Relaxed structures from a DFT study of the 180° domain wall on (10-10) in wurtzite Ga0.917Y0.083N

They can include metastable forms and reference structures, such as a clean host or a free molecule. Learned potentials proposed many of the starting structures, and made any amorphous part.

The alloy with the wall at one place (Ga99N108Y9), relaxed in r2SCAN+rVV10:
216
Lattice="10.4413 0 0 0 9.687 0 0.0653 1.6198 25.2561" pbc="T T T"
N 2.766 8.757 0.947
Y 10.35 8.791 0.931
Ga 4.895 2.348 0.995
N 8.132 2.333 1.022
N 2.912 2.359 0.999
Ga 10.121 2.371 1.029
Ga 4.917 5.537 0.995
Ga 10.125 5.516 1.032
N 8.149 5.551 0.995
Ga 4.858 8.785 0.992
N 8.06 8.785 0.964
N 2.968 5.561 1.182
N 5.52 0.727 1.83
Ga 2.325 0.742 1.891
Ga 7.476 0.706 1.855
N 0.318 3.942 1.925
N 5.558 3.937 1.892
Ga 7.499 3.944 1.881
Ga 2.279 3.959 1.936
N 5.519 7.161 1.852
Ga 7.488 7.178 1.862
N 0.398 0.925 2.046
N 0.391 6.971 2.038
Ga 2.318 7.125 2.012
N 3.028 0.499 3.66
Ga 4.949 0.674 3.682
N 8.103 0.728 3.727
N 8.098 3.954 3.736
N 2.994 4.079 3.726
N 8.159 7.147 3.727
Ga 4.908 7.151 3.713
Ga 10.046 0.762 3.801
Ga 4.92 3.979 3.75
Ga 10.057 3.955 3.78
Ga 10.106 7.116 3.811
N 2.95 7.18 3.841
N 5.647 8.759 4.458
Ga 7.559 8.772 4.62
Y 2.329 2.278 4.738
N 5.469 2.315 4.701
Ga 7.479 2.34 4.666
N 0.122 2.36 4.744
N 0.323 5.527 4.732
Ga 2.293 5.577 4.702
N 5.546 5.572 4.696
Ga 7.501 5.559 4.662
N 0.257 8.794 4.677
Ga 2.231 8.752 4.687
N 8.105 2.374 6.512
N 8.166 5.526 6.487
Y 4.963 8.792 6.543
N 8.085 8.791 6.548
Ga 4.934 2.374 6.643
Ga 10.051 2.364 6.592
Ga 4.897 5.522 6.563
Ga 10.116 5.537 6.562
N 2.925 5.558 6.555
N 2.741 8.815 6.569
Ga 10.096 8.796 6.56
N 3.001 2.333 6.825
N 0.282 0.738 7.478
Ga 7.544 0.799 7.476
N 0.318 3.951 7.511
Ga 2.289 3.98 7.543
N 5.557 3.973 7.503
Ga 7.505 3.966 7.463
Ga 7.547 7.084 7.453
N 0.286 7.166 7.464
Ga 2.235 7.161 7.463
Ga 2.238 0.72 7.573
N 5.619 0.884 7.632
N 5.608 6.986 7.596
N 8.239 6.986 9.234
Ga 10.164 0.78 9.346
N 8.249 0.916 9.252
N 8.157 3.959 9.304
Ga 10.156 7.121 9.326
N 2.885 7.153 9.303
N 2.874 0.715 9.422
Ga 4.85 0.768 9.405
N 2.945 4.008 9.354
Ga 4.901 3.968 9.351
Ga 10.116 3.962 9.355
Ga 4.856 7.124 9.375
Ga 7.507 2.396 10.224
Ga 7.505 5.517 10.233
N 0.342 2.371 10.289
Ga 2.299 2.412 10.253
N 5.55 2.367 10.283
N 0.347 5.55 10.288
Ga 2.3 5.57 10.299
N 5.537 5.552 10.316
Ga 2.264 8.735 10.262
N 0.239 8.787 10.293
N 5.396 8.784 10.25
Y 7.606 8.791 10.291
N 3.02 2.558 12.026
N 2.972 8.59 12.046
Ga 4.946 2.414 12.119
N 8.112 2.365 12.082
Ga 10.077 2.361 12.122
N 2.947 5.568 12.147
N 8.162 5.554 12.068
Ga 10.123 5.564 12.125
Ga 4.903 8.733 12.125
Ga 4.906 5.555 12.159
Ga 10.109 8.79 12.22
N 8.17 8.79 12.433
Ga 2.28 4.001 13.045
Ga 7.531 3.975 13.042
N 0.312 3.956 13.06
N 5.58 3.973 13.081
Ga 2.302 7.126 13.064
Ga 7.51 7.088 13.085
N 0.354 7.16 13.053
N 5.55 7.156 13.084
N 0.201 10.447 13.055
Y 2.399 10.432 13.064
N 5.455 10.42 13.058
Ga 7.481 10.489 13.096
N 8.263 6.902 14.824
N 8.188 0.986 14.871
N 2.946 3.955 14.907
Ga 4.897 3.956 14.909
N 8.183 3.97 14.885
Ga 10.129 3.95 14.93
Ga 10.176 7.096 14.896
N 2.92 7.179 14.945
Ga 10.117 10.51 14.92
Ga 4.892 7.173 14.951
Ga 4.913 10.411 14.99
N 2.986 10.405 15.183
N 0.362 2.372 15.839
N 5.492 2.361 15.819
Ga 7.476 2.46 15.798
N 0.349 5.536 15.825
Ga 2.32 5.547 15.831
N 5.547 5.542 15.798
Ga 7.539 5.495 15.837
N 0.191 8.798 15.827
N 5.497 8.79 15.804
Y 7.765 8.751 15.831
Ga 2.351 2.376 15.882
Ga 2.297 8.775 15.887
N 7.492 2.554 17.709
Ga 5.57 5.551 17.742
Ga 5.53 8.775 17.738
Ga 0.425 2.363 17.801
N 2.411 2.373 17.815
Ga 5.54 2.397 17.785
Ga 0.368 5.545 17.781
N 2.336 5.535 17.791
N 7.57 5.584 17.819
Ga 0.382 8.795 17.818
N 2.342 8.792 17.822
N 7.468 8.634 17.996
N 4.828 7.156 18.45
Ga 2.934 7.154 18.643
Ga 3.004 3.967 18.702
N 4.949 3.987 18.735
Ga 8.202 4.01 18.704
N 10.163 3.954 18.687
N 10.216 7.159 18.688
Ga 3.011 10.427 18.668
N 5.008 10.42 18.725
N 10.336 10.431 18.689
Ga 8.262 7.113 18.777
Y 8.135 10.491 18.834
Ga 0.387 3.948 20.535
N 2.336 3.92 20.523
Y 5.549 7.188 20.539
N 2.382 10.457 20.52
Ga 5.612 3.916 20.608
N 7.584 3.931 20.595
Ga 0.409 7.153 20.559
N 2.416 7.164 20.579
Ga 0.439 10.43 20.56
N 7.757 7.136 20.657
Ga 5.556 10.452 20.689
N 7.481 10.409 20.92
N 10.182 2.359 21.446
N 10.206 8.786 21.404
Ga 2.994 2.356 21.488
N 4.941 2.366 21.545
Ga 2.975 5.467 21.487
Ga 8.27 5.521 21.543
N 10.221 5.538 21.488
Ga 2.962 8.873 21.463
Ga 8.216 2.36 21.613
N 4.915 5.395 21.626
Ga 8.251 8.768 21.587
N 4.881 8.948 21.653
N 2.253 9.011 23.228
Ga 0.399 2.361 23.295
N 2.275 5.339 23.265
Ga 0.345 8.839 23.251
N 2.354 2.346 23.355
Ga 5.606 2.348 23.407
N 7.55 2.373 23.445
Ga 0.364 5.482 23.351
Ga 5.648 5.526 23.428
N 7.624 5.543 23.406
Ga 5.636 8.811 23.449
N 7.599 8.755 23.436
N 10.118 10.436 24.008
Ga 2.999 10.448 24.217
Ga 3.011 3.904 24.269
N 4.995 3.94 24.313
Ga 8.22 3.942 24.331
N 10.198 3.911 24.298
Y 2.808 7.188 24.278
N 5.094 7.161 24.302
Ga 8.245 7.158 24.304
N 10.322 7.181 24.273
N 4.976 10.425 24.31
Ga 8.184 10.417 24.266
